Relaxed point defects in NiTiO3 (R-3)

Each is one defect in a periodic cell, named by the atoms that it adds and removes. Nearby atoms may have rearranged, and its site needn't be the most stable one. Unless it was free, the lattice is the bulk crystal's, which may come from another functional.

One O vacancy (Ni16O47Ti16), relaxed in r2SCAN:
79
Lattice="5.0247 -8.703 0 -10.0493 0 0 5.0247 -2.901 -9.1505" pbc="T T T"
Ti -0.008 -8.71 -8.844
Ti 5.035 -8.72 -8.83
Ti 2.522 -4.356 -8.846
Ti -2.507 -4.346 -8.831
O 0.971 -10.095 -8.056
O 3.336 -8.854 -8.051
O 0.729 -7.186 -8.088
O 5.748 -7.172 -8.053
O 3.481 -5.747 -8.053
O -4.201 -4.498 -8.052
O 0.83 -4.505 -8.05
O 5.996 -10.089 -8.047
O -1.686 -8.85 -8.046
O -1.53 -5.732 -8.032
O -1.785 -2.844 -8.013
O 3.23 -2.823 -8.048
Ni -2.503 -7.252 -7.091
Ni 2.501 -7.254 -7.1
Ni -5.026 -2.901 -7.094
Ni -0.018 -3.011 -7.02
Ni 2.521 -10.153 -6.652
Ni 7.518 -10.167 -6.651
Ni 5.029 -5.806 -6.654
Ni -0.006 -5.722 -6.663
O 4.312 -10.266 -5.684
O -0.733 -10.231 -5.682
O 1.685 -8.559 -5.69
O 6.713 -8.567 -5.688
O -0.953 -7.28 -5.692
O 4.052 -7.322 -5.694
O -3.213 -5.889 -5.705
O 1.779 -5.887 -5.705
O 4.192 -4.208 -5.686
O 1.505 -2.988 -5.684
O -3.484 -2.948 -5.707
Ti -0.009 -8.675 -4.906
Ti 5.025 -8.712 -4.909
Ti 2.504 -4.385 -4.905
Ti -2.603 -4.328 -4.851
Ti 2.514 -7.272 -4.271
Ti -2.518 -7.24 -4.273
Ti -5.069 -2.862 -4.27
Ti 0.028 -2.874 -4.245
O -1.545 -8.632 -3.482
O 3.48 -8.647 -3.479
O -4.205 -7.382 -3.487
O 0.826 -7.401 -3.481
O -1.778 -5.708 -3.502
O 3.225 -5.722 -3.488
O -4.059 -4.263 -3.477
O 0.948 -4.315 -3.502
O -1.682 -3.052 -3.505
O -6.733 -3.039 -3.475
O -4.31 -1.364 -3.477
O 0.718 -1.341 -3.456
Ni -5.029 -5.799 -2.518
Ni -0.004 -5.811 -2.512
Ni -2.511 -1.461 -2.518
Ni -7.534 -1.44 -2.499
Ni 0 -8.706 -2.072
Ni 5.025 -8.692 -2.068
Ni 2.503 -4.358 -2.078
Ni -2.498 -4.347 -2.072
O -3.226 -8.784 -1.1
O 1.793 -8.789 -1.111
O -0.823 -7.115 -1.107
O 4.194 -7.106 -1.115
O -3.473 -5.872 -1.132
O 1.542 -5.868 -1.116
O -5.751 -4.436 -1.122
O -0.716 -4.436 -1.117
O -3.335 -2.76 -1.119
O 1.69 -2.764 -1.115
O -5.991 -1.514 -1.107
O -0.966 -1.516 -1.112
Ti 2.504 -7.257 -0.32
Ti -2.513 -7.242 -0.319
Ti -5.019 -2.913 -0.324
Ti 0.006 -2.91 -0.324
